Relaxed structures from a DFT study of interstitial H near the interface of SiO2 on Si0.75Ge0.25(110) strained to Si

They can include metastable forms and reference structures, such as a clean host or a free molecule. Learned potentials proposed many of the starting structures, and made any amorphous part.

A periodic cell (Ge48H13O146Si256, charge +1), relaxed in HSE06:
463
Lattice="10.8886 11.5491 0 -10.8886 11.5491 0 -0.1192 0.8476 31.2664" pbc="T T T"
Si 1.501 4.067 0.605
Si -2.923 6.076 0.638
Si 1.493 7.877 0.594
Si 1.507 11.865 0.646
Si 1.513 15.645 0.558
Si 2.861 6.001 0.717
Si -8.141 9.879 0.741
Si 2.737 9.873 0.709
Si -9.358 11.872 0.678
Si -2.937 13.715 0.667
Si 7.936 13.717 0.667
Si -2.91 17.639 0.654
Si 2.862 17.592 0.68
Si 1.47 19.459 0.661
Si -4.173 8.036 0.847
Si -2.829 9.95 0.816
Si 8.064 9.946 0.817
Si -7.967 13.756 0.836
Si 2.905 13.754 0.791
Si 6.711 8.035 0.863
Si -4.261 11.785 0.876
Si 6.625 11.775 0.87
Si -4.181 15.689 0.86
Si 6.683 15.686 0.853
Si 0.004 0.302 2.527
Si -1.395 2.197 2.484
Si 0.005 4.117 2.488
Si -1.397 6.022 2.467
Ge 0.018 7.947 2.519
Si 0.007 11.85 2.518
Si -1.379 13.754 2.478
Si 0.024 15.675 2.466
Si -1.384 17.578 2.48
Si -1.345 9.924 2.614
Ge 0.02 19.506 2.579
Si -1.351 21.474 2.627
Si 4.031 6.044 2.741
Si -6.888 9.903 2.723
Si 3.987 9.901 2.704
Si 4.026 17.6 2.716
Ge -5.487 7.992 2.804
Ge 5.394 7.995 2.813
Si -5.533 11.795 2.808
Si 5.341 11.796 2.795
Si -6.816 13.734 2.831
Si 4.05 13.731 2.801
Ge -5.468 15.68 2.831
Ge 5.402 15.677 2.825
Si 1.284 4.16 4.506
Si -2.684 6.045 4.498
Si 1.238 11.818 4.55
Si -2.721 13.744 4.476
Si 8.154 13.74 4.478
Si 1.288 15.714 4.495
Si -2.68 17.598 4.505
Si 2.664 6.047 4.618
Si 1.296 7.942 4.584
Ge -2.693 9.9 4.604
Ge 2.642 9.899 4.643
Ge 8.186 9.906 4.61
Si -9.651 11.818 4.557
Si -4.089 11.837 4.628
Si 6.781 11.836 4.625
Si 2.67 17.6 4.607
Si 1.302 19.495 4.62
Si -4.057 7.944 4.68
Si 6.829 7.946 4.686
Ge -8.241 9.903 4.656
Ge -8.277 13.749 4.665
Ge 2.61 13.75 4.653
Si -4.017 15.684 4.677
Si 6.861 15.682 4.668
Si -0.038 0.243 6.519
Ge -1.425 2.166 6.487
Ge -0.024 4.149 6.505
Si 4.082 6.044 6.511
Si -1.39 6.089 6.465
Si -0.024 7.978 6.532
Si -0.036 11.791 6.514
Ge -1.417 13.718 6.486
Ge -0.018 15.703 6.498
Si -1.387 17.642 6.471
Si 4.084 17.594 6.504
Si -5.452 7.973 6.574
Si 5.434 7.971 6.579
Si -6.799 9.9 6.574
Si -1.37 9.887 6.582
Si 4.084 9.896 6.566
Si -5.422 11.806 6.565
Si 5.456 11.805 6.564
Ge -6.806 13.756 6.602
Ge 4.079 13.758 6.594
Si -5.416 15.696 6.561
Si 5.471 15.697 6.559
Si -0.024 19.531 6.555
Si -1.375 21.438 6.587
Ge -2.766 6.065 8.42
Ge -2.766 17.615 8.423
Si 1.337 4.107 8.484
Ge 2.716 6.052 8.476
Si -4.139 8.01 8.525
Si 1.338 7.998 8.462
Si 6.748 8.009 8.529
Si -8.147 9.875 8.504
Si -2.741 9.898 8.494
Si 2.739 9.873 8.499
Si 8.144 9.899 8.499
Ge -9.541 11.817 8.475
Si -4.092 11.816 8.491
Ge 1.349 11.817 8.472
Si 6.79 11.815 8.491
Si -2.763 13.74 8.469
Si 8.122 13.738 8.47
Si -8.185 13.771 8.537
Si 2.703 13.772 8.532
Si -4.113 15.653 8.494
Si 1.338 15.659 8.48
Si 6.775 15.652 8.493
Ge 2.719 17.604 8.472
Si 1.341 19.55 8.476
Si -1.401 2.188 10.391
Si -0.012 4.084 10.407
Ge -1.341 6.064 10.391
Si 4.078 6.089 10.429
Si 0.019 8.024 10.417
Si -1.374 9.902 10.406
Ge -5.483 11.815 10.442
Si -0.035 11.822 10.434
Ge 5.402 11.814 10.443
Si -1.397 13.739 10.389
Si -0.011 15.636 10.405
Ge -1.341 17.615 10.394
Si 4.079 17.639 10.427
Si 0.02 19.574 10.428
Si -1.376 21.452 10.411
Si -0.037 23.37 10.437
Si -5.458 7.989 10.477
Si 5.429 7.989 10.481
Si -6.853 9.863 10.47
Si 4.033 9.861 10.467
Si -6.877 13.752 10.467
Si 4.011 13.753 10.464
Ge -5.473 15.675 10.456
Ge 5.415 15.675 10.456
Si 1.319 4.102 12.346
Ge 2.674 6.068 12.347
Si -2.755 13.745 12.312
Si 8.131 13.744 12.314
Si 1.32 15.653 12.344
Ge 2.676 17.619 12.347
Ge -2.753 6.057 12.375
Si -4.143 7.996 12.429
Si 1.308 8.025 12.393
Si 6.744 7.996 12.435
Si -8.182 9.903 12.413
Ge -2.726 9.903 12.379
Si 2.706 9.903 12.412
Ge 8.162 9.903 12.383
Si -9.544 11.806 12.352
Si -4.111 11.839 12.396
Si 1.346 11.807 12.352
Si 6.775 11.838 12.398
Si -8.213 13.737 12.39
Si 2.676 13.739 12.389
Si -4.104 15.646 12.405
Si 6.784 15.646 12.406
Ge -2.753 17.607 12.378
Si 1.308 19.575 12.401
Ge -1.367 2.218 14.243
Ge -1.364 13.77 14.24
Si 0.008 4.156 14.288
Si -1.355 6.067 14.295
Ge 4.102 6.07 14.323
Si -0.027 7.984 14.338
Si -5.47 11.829 14.313
Ge 0.018 11.784 14.341
Si 5.418 11.829 14.316
Si -6.832 13.722 14.292
Si 4.057 13.724 14.292
Si -5.466 15.623 14.315
Si 5.424 15.624 14.319
Si 0.01 15.709 14.286
Si -1.356 17.619 14.298
Ge 4.102 17.619 14.325
Si -0.026 19.534 14.346
Ge 0.017 23.331 14.341
Si -5.462 8.04 14.385
Si 5.425 8.04 14.393
Si -6.856 9.924 14.379
Si -1.401 9.867 14.366
Si 4.033 9.925 14.38
Si -1.403 21.415 14.371
Si 1.461 4.101 16.139
Si 1.462 15.654 16.138
Ge -2.813 6.062 16.179
Si -2.814 9.911 16.246
Si -4.132 11.83 16.239
Si 6.752 11.827 16.246
Si -8.109 13.721 16.247
Si 2.781 13.725 16.248
Si -4.148 15.643 16.244
Si 6.744 15.642 16.248
Ge -2.816 17.612 16.181
Si 2.729 6.038 16.256
Ge 1.309 7.976 16.344
Si 8.075 9.911 16.253
Si -9.531 11.853 16.324
Si 1.36 11.857 16.327
Ge -2.69 13.747 16.255
Ge 8.2 13.744 16.261
Si 2.731 17.59 16.262
Si -4.201 8.023 16.38
Si 6.687 8.025 16.391
Si -8.177 9.93 16.364
Si 2.708 9.93 16.363
Ge 1.308 19.527 16.355
Si -1.37 5.944 18.03
Si 0.188 15.753 18.047
Si -1.371 17.496 18.032
Si 0.19 4.201 18.052
Si -1.477 9.982 18.149
Si -1.217 2.332 18.164
Si 4.035 5.985 18.192
Si -0.229 7.983 18.224
Si -5.433 11.802 18.195
Si -0.034 11.825 18.244
Si 5.445 11.8 18.202
Si -6.77 13.733 18.193
Si 4.12 13.738 18.194
Si -1.221 13.886 18.159
Si -5.442 15.658 18.208
Si 5.454 15.66 18.217
Si 4.041 17.534 18.198
Si -0.231 19.531 18.237
Si -1.479 21.531 18.158
Si -0.029 23.369 18.247
Si -5.608 7.951 18.357
Si 5.27 7.95 18.365
Si -6.888 9.984 18.366
Si 3.987 9.982 18.37
O -2.282 5.507 19.336
O -2.287 17.059 19.337
H -7.688 13.725 19.37
H 3.197 13.731 19.368
O -2.244 14.31 19.381
O 8.646 14.306 19.384
O 1.038 4.35 19.474
O -2.352 10.119 19.544
O 8.526 10.125 19.55
O -4.448 11.743 19.517
O 6.421 11.734 19.529
O 1.037 15.895 19.469
O 3.116 5.967 19.556
O -10.035 11.593 19.617
O 0.837 11.603 19.632
O -4.496 15.654 19.564
O 6.399 15.654 19.575
O 3.123 17.505 19.563
O -7.761 10.291 19.744
O -4.797 7.696 19.79
O 6.049 7.688 19.82
O 3.103 10.281 19.752
Si -2.913 4.133 19.916
Si -2.922 15.684 19.908
Si 1.909 5.343 20.412
Si -3.455 10.874 20.439
Si 7.426 10.876 20.449
Si 1.907 16.886 20.411
Si 0.271 7.927 20.499
Si 0.285 19.481 20.512
Si -9.115 10.658 20.566
Si 1.749 10.652 20.564
O 1.025 6.568 20.984
O 1.048 9.265 21.004
O 1.024 18.108 20.986
O 1.086 20.809 20.98
H -1.046 7.946 21.163
H -1.027 19.512 21.184
Si -4.771 8.215 21.311
Si 6.09 8.223 21.333
O -4.229 9.736 21.289
O 6.657 9.732 21.299
O -2.605 4.15 21.477
O -2.787 11.898 21.499
O 8.08 11.909 21.505
O -2.63 15.698 21.472
O 2.481 4.527 21.672
O 2.467 16.049 21.666
O -8.933 11.465 21.944
O -6.24 8.24 22.004
O 4.615 8.298 22.032
O 1.924 11.442 21.971
O -3.879 7.253 22.283
O -3.957 18.795 22.336
O -5.952 15.526 22.549
O -7.82 13.661 22.575
O 3.069 13.65 22.591
O 4.928 15.525 22.555
Si -7.547 15.242 22.72
Si 3.337 15.247 22.727
Si -2.171 4.614 22.935
Si -2.19 16.176 22.922
O -1.702 6.172 23.028
Si -3.194 12.386 22.981
Si 7.69 12.399 22.991
O -4.275 13.572 22.966
O 6.604 13.584 22.99
O -1.737 17.736 23.003
Si -8.824 12.532 23.146
Si 2.029 12.555 23.124
O -0.954 15.288 23.441
O -0.947 3.72 23.461
Si -2.785 7.29 23.486
Si -2.813 18.843 23.5
O 0.685 1.687 23.622
Si -6.425 8.356 23.606
Si 4.458 8.36 23.631
O 0.659 13.238 23.626
Si -4.812 14.964 23.563
Si 6.073 14.982 23.577
O -2.436 8.881 23.684
O -2.502 20.437 23.665
O -3.545 4.409 23.788
O -3.874 11.167 23.759
O 6.98 11.185 23.759
O -1.872 12.823 23.781
O 9.011 12.825 23.787
O -3.545 15.944 23.796
O -7.641 9.323 23.983
O 3.188 9.306 24.032
Si -0.693 2.29 24.177
O 4.086 6.896 24.216
Si -0.719 13.87 24.174
O 4.104 18.439 24.21
O 2.946 4.067 24.257
O -5.037 8.914 24.251
O 5.791 8.975 24.315
O 2.925 15.605 24.259
Si -3.65 9.728 24.408
Si 7.224 9.755 24.416
O -8.217 11.802 24.461
O 2.569 11.793 24.482
H 0.284 9.568 24.747
H 0.428 20.733 24.802
O 0.815 21.607 24.834
O -3.084 6.868 25.042
Si -8.481 10.288 24.973
O -5.541 14.792 25.007
O 5.335 14.835 25.021
Si 2.595 10.333 25.086
O -3.064 18.419 25.062
O 0.924 9.875 25.404
Si -6.974 15.33 25.53
Si 3.895 15.366 25.544
Si 3.598 6.659 25.745
Si 3.6 18.266 25.743
O -0.765 2.537 25.785
O -0.787 14.107 25.779
O 1.986 6.865 25.872
O 1.998 18.52 25.861
O -3.262 9.977 25.956
O 7.627 10.005 25.957
O -0.614 7.057 26.106
O -0.601 18.714 26.138
O -1.912 4.846 26.297
O 4.049 5.214 26.284
Si -2.127 6.44 26.274
H 0.815 9.402 26.305
O -1.834 16.449 26.344
O 3.999 16.798 26.291
Si -2.081 18.045 26.3
O -7.99 10.05 26.503
H 6.425 12.204 26.477
H -4.235 12.285 26.482
O -7.61 14.237 26.505
O 3.269 14.245 26.508
O 4.317 7.819 26.588
O -6.52 7.853 26.577
O 3.089 10.146 26.588
Si -1.427 3.446 26.947
Si 0.776 7.013 26.922
Si 0.804 18.615 26.944
Si -4.108 10.92 26.99
Si 6.792 10.899 27.03
Si -1.427 15.014 26.963
O -5.545 10.259 27.187
Si -6.8 9.281 27.283
Si 4.167 9.2 27.391
O 5.49 10.052 27.417
O -2.749 7.029 27.637
O 0.913 8.505 27.611
O -2.756 18.612 27.649
O 8.176 14.329 27.675
O -2.742 14.362 27.656
O -9.481 12.923 27.83
O 1.394 12.895 27.8
Si 2.672 13.871 27.949
O 0.879 17.358 27.927
O 1.006 19.901 27.882
Si -8.213 13.901 27.95
O -0.372 3.722 28.142
O 0.879 5.969 28.113
O -0.385 15.164 28.192
O -3.383 10.923 28.431
O 7.575 11.064 28.417
O 2.202 3.743 28.646
O -0.998 12.052 28.561
O 9.942 12.11 28.622
O -1.195 9.466 28.739
O 2.194 15.223 28.697
O -1.174 21.061 28.723
O -7.013 8.889 28.84
O 3.765 13.075 28.836
Si 0.806 16.042 28.83
Si 0.811 4.534 28.861
O -3.486 4.951 28.928
O 3.801 8.77 28.9
O -7.124 13.125 28.857
Si -3.46 6.546 29.005
Si 0.378 9.23 29
Si -10.273 12.165 29.008
Si 0.562 12.164 28.971
Si -3.403 14.923 29.029
Si 7.482 14.905 29.024
O -3.436 16.519 28.955
Si -3.442 18.114 29.019
O -4.965 7.136 29.085
O 1.142 10.647 29.064
Si -1.95 10.857 29.114
Si 8.989 10.903 29.122
O -4.935 14.449 29.123
O 5.959 14.398 29.104
O -4.968 18.664 29.101
Si 0.384 20.783 29.065
O 1.168 22.199 29.137
Si 4.767 7.917 29.909
Si -6.115 7.989 29.852
Si 4.814 13.635 29.933
Si -6.075 13.677 29.952
O -2.57 6.984 30.297
O -2.556 14.465 30.341
O 8.331 14.481 30.346
O -2.567 18.57 30.312
O 0.558 4.8 30.427
O 0.633 8.459 30.379
O -10.135 12.911 30.434
O 0.689 12.874 30.41
O 0.564 16.404 30.383
O 0.501 20.104 30.521
O 3.811 6.895 30.712
O -2.039 10.939 30.711
O 8.855 10.942 30.721
O 3.783 18.541 30.656
H 3.57 10.766 30.843
O -5.373 12.505 30.809
O 5.513 12.471 30.803
O -5.36 8.996 30.859
O 5.502 8.963 30.885
H -7.313 10.759 30.871
O -6.899 14.647 30.946
O 3.992 14.613 30.92
H -5.266 16.568 31.003
H 5.593 16.567 30.998

A periodic cell (Ge48H13O146Si256, net moment 1 μB), relaxed in HSE06:
463
Lattice="10.8886 11.5491 0 -10.8886 11.5491 0 -0.1192 0.8476 31.2664" pbc="T T T"
Si 1.512 4.101 0.552
Si -2.925 6.086 0.641
Si -9.39 11.875 0.642
Si 1.509 15.646 0.559
Si -2.922 17.634 0.639
Si 2.863 6.046 0.681
Si 1.465 7.907 0.666
Si -8.16 9.886 0.727
Si 2.73 9.885 0.732
Si 1.504 11.875 0.653
Si -2.953 13.721 0.654
Si 7.935 13.72 0.656
Si 2.861 17.59 0.686
Si 1.468 19.455 0.668
Si -2.832 9.94 0.818
Si 8.064 9.945 0.813
Si -7.987 13.758 0.789
Si 2.905 13.758 0.796
Si -4.188 8.037 0.852
Si 6.71 8.04 0.852
Si -4.26 11.778 0.869
Si 6.628 11.777 0.869
Si -4.203 15.692 0.852
Si 6.686 15.691 0.853
Si 0.002 0.309 2.518
Si -1.39 2.209 2.47
Si 0.018 4.129 2.459
Si -1.396 6.029 2.471
Si -0.001 11.857 2.521
Si -1.392 13.758 2.471
Si 0.017 15.676 2.464
Si -1.395 17.578 2.472
Ge 0.012 7.957 2.58
Si -1.353 9.93 2.623
Ge 0.014 19.505 2.581
Si -1.35 21.48 2.621
Si 4.027 6.052 2.717
Si -6.9 9.91 2.711
Si 3.991 9.909 2.714
Si 4.024 17.598 2.721
Ge -5.5 7.997 2.806
Ge 5.394 7.998 2.805
Si -5.544 11.802 2.796
Si 5.345 11.802 2.797
Si -6.84 13.735 2.8
Si 4.052 13.736 2.804
Ge -5.485 15.679 2.825
Ge 5.406 15.68 2.827
Si 1.283 4.167 4.49
Si -2.687 6.049 4.499
Si -9.655 11.823 4.549
Si -2.73 13.748 4.471
Si 8.16 13.748 4.471
Si 1.282 15.715 4.494
Si -2.687 17.597 4.499
Si 2.667 6.052 4.605
Si 1.298 7.947 4.618
Ge -8.246 9.907 4.649
Ge -2.705 9.909 4.606
Ge 8.186 9.91 4.604
Si -4.104 11.844 4.624
Si 1.233 11.822 4.551
Si 6.786 11.844 4.624
Si 2.665 17.599 4.609
Si 1.298 19.496 4.619
Si -4.064 7.949 4.678
Si 6.827 7.949 4.679
Ge 2.642 9.906 4.65
Ge -8.281 13.754 4.651
Ge 2.607 13.753 4.653
Si -4.029 15.685 4.67
Si 6.861 15.685 4.672
Si -0.039 0.246 6.513
Ge -1.423 2.171 6.482
Ge -0.022 4.155 6.495
Si 4.081 6.047 6.503
Si -1.392 6.094 6.467
Si -0.04 11.794 6.515
Ge -1.425 13.719 6.483
Ge -0.023 15.703 6.498
Si -1.392 17.642 6.466
Si 4.081 17.595 6.505
Si -5.456 7.974 6.574
Si -0.028 7.983 6.554
Si 5.434 7.975 6.573
Si -6.804 9.902 6.569
Si -1.377 9.891 6.584
Si 4.085 9.902 6.57
Si -5.43 11.81 6.564
Si 5.46 11.81 6.563
Ge -6.812 13.76 6.593
Ge 4.077 13.76 6.594
Si -5.419 15.698 6.559
Si 5.469 15.698 6.56
Si -0.028 19.532 6.554
Si -1.376 21.441 6.583
Ge -2.767 6.066 8.422
Ge -2.767 17.615 8.422
Si 1.334 4.111 8.479
Ge 2.716 6.055 8.471
Si -4.142 8.011 8.525
Si 1.337 8.002 8.476
Si 6.747 8.011 8.525
Si -8.149 9.876 8.502
Si -2.745 9.901 8.497
Si 2.739 9.876 8.502
Si 8.144 9.901 8.496
Ge -9.542 11.819 8.471
Si -4.097 11.818 8.49
Ge 1.346 11.819 8.473
Si 6.792 11.818 8.49
Si -2.766 13.741 8.469
Si 8.124 13.741 8.468
Si -8.187 13.774 8.532
Si 2.701 13.773 8.533
Si -4.115 15.654 8.493
Si 1.334 15.659 8.481
Si 6.774 15.654 8.494
Ge 2.716 17.604 8.472
Si 1.337 19.55 8.476
Si -1.4 2.19 10.389
Si -0.012 4.087 10.405
Ge -1.342 6.066 10.395
Si 4.078 6.09 10.426
Si 0.019 8.025 10.429
Si -1.377 9.903 10.411
Ge -5.485 11.816 10.443
Si -0.037 11.822 10.436
Ge 5.403 11.816 10.442
Si -1.4 13.739 10.39
Si -0.012 15.635 10.406
Ge -1.342 17.615 10.394
Si 4.078 17.639 10.427
Si 0.019 19.574 10.428
Si -1.376 21.453 10.409
Si -0.036 23.371 10.434
Si -5.459 7.989 10.478
Si 5.429 7.989 10.477
Si -6.855 9.862 10.469
Si 4.034 9.863 10.469
Si -6.879 13.753 10.464
Si 4.009 13.753 10.465
Ge -5.474 15.676 10.457
Ge 5.415 15.676 10.457
Si 1.319 4.103 12.345
Ge 2.675 6.069 12.348
Si -2.756 13.744 12.315
Si 8.133 13.744 12.314
Si 1.319 15.652 12.346
Ge 2.675 17.618 12.348
Ge -2.752 6.056 12.38
Si -4.144 7.995 12.432
Si 1.308 8.025 12.402
Si 6.745 7.995 12.43
Si -8.181 9.902 12.414
Ge -2.726 9.902 12.384
Si 2.707 9.902 12.414
Ge 8.162 9.903 12.382
Si -9.543 11.806 12.351
Si -4.113 11.838 12.398
Si 1.345 11.806 12.352
Si 6.776 11.839 12.397
Si -8.212 13.738 12.389
Si 2.676 13.737 12.39
Si -4.105 15.645 12.407
Si 6.783 15.645 12.407
Ge -2.752 17.605 12.379
Si 1.308 19.574 12.401
Ge -1.364 2.219 14.242
Ge -1.364 13.767 14.243
Si 0.012 4.157 14.289
Si -1.355 6.067 14.302
Ge 4.102 6.069 14.325
Si -0.026 7.982 14.348
Si -5.469 11.828 14.317
Ge 0.018 11.781 14.341
Si 5.419 11.827 14.316
Si -6.831 13.722 14.293
Si 4.056 13.721 14.294
Si -5.464 15.622 14.32
Si 5.424 15.621 14.32
Si 0.011 15.705 14.29
Si -1.355 17.615 14.3
Ge 4.102 17.617 14.325
Si -0.026 19.531 14.347
Ge 0.019 23.331 14.339
Si -5.461 8.037 14.389
Si 5.427 8.038 14.387
Si -6.855 9.922 14.381
Si -1.402 9.864 14.373
Si 4.033 9.922 14.382
Si -1.401 21.414 14.37
Si 1.463 4.102 16.143
Si 1.461 15.649 16.144
Ge -2.811 6.059 16.189
Si -4.13 11.827 16.245
Si 6.759 11.827 16.242
Si -8.106 13.721 16.248
Si 2.781 13.72 16.249
Si -4.145 15.639 16.249
Si 6.744 15.639 16.248
Ge -2.81 17.607 16.186
Si 2.731 6.038 16.262
Si -2.812 9.909 16.256
Si 8.078 9.909 16.252
Si -9.527 11.852 16.323
Si 1.359 11.85 16.326
Ge -2.684 13.744 16.262
Ge 8.204 13.744 16.26
Si 2.73 17.586 16.261
Si -4.199 8.021 16.385
Ge 1.305 7.974 16.359
Si 6.691 8.021 16.381
Si -8.178 9.925 16.365
Si 2.712 9.925 16.367
Ge 1.305 19.522 16.357
Si -1.369 5.939 18.044
Si -1.369 17.489 18.042
Si 0.195 4.199 18.06
Si 0.195 15.748 18.061
Si -1.214 2.331 18.166
Si 4.044 5.984 18.198
Si -0.233 7.978 18.245
Si -1.482 9.977 18.166
Si -5.436 11.795 18.199
Si -0.03 11.814 18.248
Si 5.455 11.796 18.198
Si -6.768 13.729 18.195
Si 4.121 13.729 18.194
Si -1.213 13.879 18.169
Si -5.437 15.654 18.216
Si 5.452 15.653 18.215
Si 4.042 17.531 18.195
Si -0.231 19.527 18.242
Si -1.476 21.528 18.159
Si -0.027 23.366 18.243
Si -5.607 7.946 18.362
Si 5.288 7.946 18.36
Si -6.891 9.978 18.368
Si 4.002 9.977 18.369
O -2.281 5.496 19.348
O -2.283 17.046 19.344
H -7.689 13.722 19.368
H 3.201 13.721 19.369
O -2.244 14.3 19.384
O 8.646 14.3 19.382
O 1.05 4.343 19.476
O -4.461 11.727 19.524
O 6.434 11.733 19.52
O 1.047 15.893 19.479
O 3.121 5.964 19.557
O -2.36 10.123 19.557
O 8.539 10.132 19.551
O -10.032 11.594 19.612
O 0.858 11.588 19.614
O -4.491 15.646 19.571
O 6.398 15.646 19.569
O 3.121 17.51 19.555
O -7.763 10.29 19.743
O 3.13 10.288 19.744
O -4.802 7.682 19.795
O 6.107 7.686 19.785
Si -2.917 4.122 19.924
Si -2.916 15.673 19.923
Si 1.919 5.336 20.421
Si 1.919 16.886 20.422
Si 0.288 7.928 20.52
Si -3.47 10.866 20.459
Si 7.429 10.874 20.452
Si 0.288 19.479 20.518
Si -9.116 10.661 20.568
Si 1.777 10.657 20.568
O 1.029 6.556 20.989
O 1.09 9.258 20.98
O 1.032 18.11 20.987
O 1.083 20.813 20.979
H -1.024 7.96 21.19
H -1.026 19.507 21.184
Si -4.785 8.195 21.322
Si 6.136 8.195 21.313
O -4.242 9.717 21.294
O 6.663 9.722 21.287
O -2.625 4.127 21.486
O -2.823 11.9 21.515
O 8.076 11.91 21.508
O -2.62 15.682 21.484
O 2.498 4.514 21.671
O 2.497 16.066 21.673
O -8.934 11.473 21.941
O 1.958 11.468 21.942
O -6.265 8.223 21.993
O 4.665 8.207 22
O -3.909 7.221 22.295
O -3.86 18.779 22.276
O -7.805 13.656 22.585
O 3.074 13.656 22.584
O -5.942 15.527 22.574
O 4.945 15.515 22.575
Si -7.536 15.24 22.737
Si 3.349 15.239 22.738
Si -2.174 4.6 22.94
Si -2.164 16.15 22.937
O -1.717 6.16 23.009
Si -3.198 12.385 23.009
Si 7.7 12.38 23.007
O -4.291 13.563 23.017
O 6.604 13.555 23.025
O -1.69 17.704 23.011
Si -8.815 12.532 23.153
Si 2.07 12.529 23.152
O -0.926 15.265 23.444
O -0.936 3.716 23.451
Si -2.796 7.274 23.489
Si -2.761 18.828 23.483
O 0.7 1.692 23.635
Si -6.453 8.344 23.597
Si 4.49 8.333 23.604
O 0.693 13.23 23.634
Si -4.808 14.969 23.601
Si 6.077 14.96 23.603
O -2.481 8.866 23.662
O -2.43 20.417 23.66
O -3.532 4.378 23.813
O 7.028 11.149 23.772
O -3.871 11.164 23.79
O -1.867 12.833 23.773
O 9.031 12.82 23.778
O -3.523 15.931 23.81
O -7.687 9.293 23.966
O 3.287 9.318 23.967
Si -0.685 2.291 24.179
O 4.115 6.875 24.217
O -5.076 8.924 24.232
O 5.877 8.885 24.244
Si -0.686 13.842 24.177
O 4.1 18.427 24.213
O 2.936 4.059 24.266
O 2.935 15.608 24.268
Si -3.671 9.709 24.409
Si 7.264 9.706 24.408
O -8.213 11.781 24.458
O 2.67 11.784 24.461
H 0.476 9.11 24.751
O 0.841 9.993 24.776
H 0.377 20.757 24.831
O 0.791 21.62 24.839
Si -8.501 10.27 24.968
Si 2.423 10.261 24.954
O -5.547 14.835 25.044
O 5.337 14.824 25.046
O -3.037 18.406 25.044
O -3.054 6.85 25.052
Si -6.995 15.357 25.556
Si 3.893 15.357 25.558
Si 3.608 6.708 25.749
O -0.773 2.542 25.785
O -0.771 14.101 25.782
Si 3.611 18.259 25.75
O 2.007 6.974 25.86
O 2.011 18.516 25.873
O -3.328 9.906 25.973
O 7.623 9.936 25.964
H -0.947 11.252 26.026
O -0.593 7.153 26.138
O -0.589 18.707 26.143
O -1.821 4.887 26.341
O 3.997 5.242 26.306
Si -2.076 6.481 26.292
O -1.818 16.441 26.343
O 4.009 16.793 26.303
Si -2.07 18.034 26.291
O -8.007 10.023 26.495
O 2.89 10.026 26.492
H -4.217 12.257 26.473
H 6.685 12.265 26.47
O -7.628 14.244 26.521
O 3.254 14.25 26.525
O 4.378 7.845 26.583
O -6.506 7.853 26.577
Si 0.811 7.049 26.943
Si -1.42 3.449 26.959
Si -4.12 10.895 26.996
Si 6.791 10.9 26.982
Si -1.419 15.002 26.959
Si 0.813 18.598 26.951
O -5.58 10.287 27.223
O 5.334 10.271 27.173
Si -6.81 9.275 27.286
Si 4.092 9.278 27.276
O -2.75 7.042 27.644
O -2.745 14.364 27.645
O 8.144 14.361 27.649
O -2.752 18.594 27.64
O -9.496 12.866 27.819
O 1.388 12.87 27.825
O 0.897 5.783 27.911
O 1.008 8.325 27.898
O 0.889 17.336 27.925
O 1.009 19.876 27.902
Si -8.225 13.845 27.954
Si 2.66 13.849 27.958
O -0.393 3.607 28.201
O -0.395 15.156 28.204
O -3.387 10.903 28.433
O 7.5 10.9 28.432
O 9.885 12.043 28.574
O -1.008 12.056 28.607
O 2.188 3.646 28.715
O -1.193 9.453 28.733
O 2.186 15.198 28.72
O -1.196 20.996 28.739
Si 0.808 4.476 28.828
O -7.033 8.874 28.842
O 3.877 8.899 28.838
O -7.125 13.063 28.846
O 3.762 13.065 28.847
Si 0.803 16.025 28.836
O -3.495 4.964 28.946
O -3.497 16.515 28.942
Si -3.459 6.561 29.005
Si -10.332 12.134 28.986
Si 0.558 12.138 28.996
Si -3.42 14.919 29.01
Si 7.469 14.918 29.013
Si -3.458 18.111 29.003
O -4.967 7.146 29.092
Si 0.367 9.201 29.074
O 1.126 10.629 29.148
Si -1.949 10.833 29.111
Si 8.941 10.833 29.104
O -4.941 14.409 29.103
O 5.947 14.409 29.105
O -4.964 18.701 29.093
Si 0.366 20.748 29.079
O 1.125 22.176 29.152
Si -6.124 7.988 29.854
Si 4.771 8 29.852
Si -6.078 13.635 29.932
Si 4.81 13.635 29.934
O -2.576 6.996 30.305
O -2.571 14.483 30.331
O 8.318 14.48 30.333
O -2.573 18.543 30.303
O 0.565 4.863 30.379
O -10.212 12.885 30.416
O 0.689 12.887 30.425
O 0.559 16.406 30.387
O 0.493 8.53 30.535
O 0.492 20.076 30.539
O 3.778 7.002 30.655
O -2.055 10.909 30.713
O 8.838 10.926 30.706
O 3.781 18.535 30.664
O -5.369 12.476 30.804
O 5.518 12.475 30.805
O -5.379 8.998 30.869
O 5.517 9.004 30.871
H -7.328 10.754 30.86
H 3.561 10.756 30.864
O -6.893 14.612 30.928
O 3.995 14.611 30.931
H -5.299 16.581 31.005
H 5.588 16.577 31.007
